Relaxed crystal structures

Sc3HfN4 (Cmmm), relaxed in r2SCAN:
{"group": "Cmmm", "cell": {"a": 6.368, "b": 8.995, "c": 3.183}, "sites": [["Sc", "2a", 0, 0, 0], ["Sc", "4f", 0.25, 0.25, 0.5], ["Hf", "2b", 0.5, 0, 0], ["N", "4h", 0.2542, 0, 0.5], ["N", "4i", 0, 0.2527, 0]]}

Sc3TiN4 (Cmmm), relaxed in r2SCAN:
{"group": "Cmmm", "cell": {"a": 6.262, "b": 8.827, "c": 3.123}, "sites": [["Sc", "2a", 0, 0, 0], ["Sc", "4f", 0.25, 0.25, 0.5], ["Ti", "2b", 0.5, 0, 0], ["N", "4h", 0.2601, 0, 0.5], ["N", "4i", 0, 0.2561, 0]]}

Zn3CrN4 (Pmn21), relaxed in r2SCAN:
{"group": "Pmn2_1", "cell": {"a": 6.318, "b": 5.481, "c": 5.21}, "sites": [["Zn", "2a", 0, 0.1594, 0], ["Zn", "4b", 0.248, 0.3296, 0.4973], ["Cr", "2a", 0, 0.8273, 0.5013], ["N", "2a", 0, 0.1265, 0.6131], ["N", "2a", 0, 0.8252, 0.1707], ["N", "4b", 0.2284, 0.6779, 0.6124]]}

YZr3N4 (Cmmm), relaxed in r2SCAN:
{"group": "Cmmm", "cell": {"a": 6.589, "b": 9.304, "c": 3.284}, "sites": [["Zr", "2a", 0, 0, 0], ["Zr", "4f", 0.25, 0.25, 0.5], ["Y", "2b", 0.5, 0, 0], ["N", "4h", 0.2382, 0, 0.5], ["N", "4i", 0, 0.2446, 0]]}
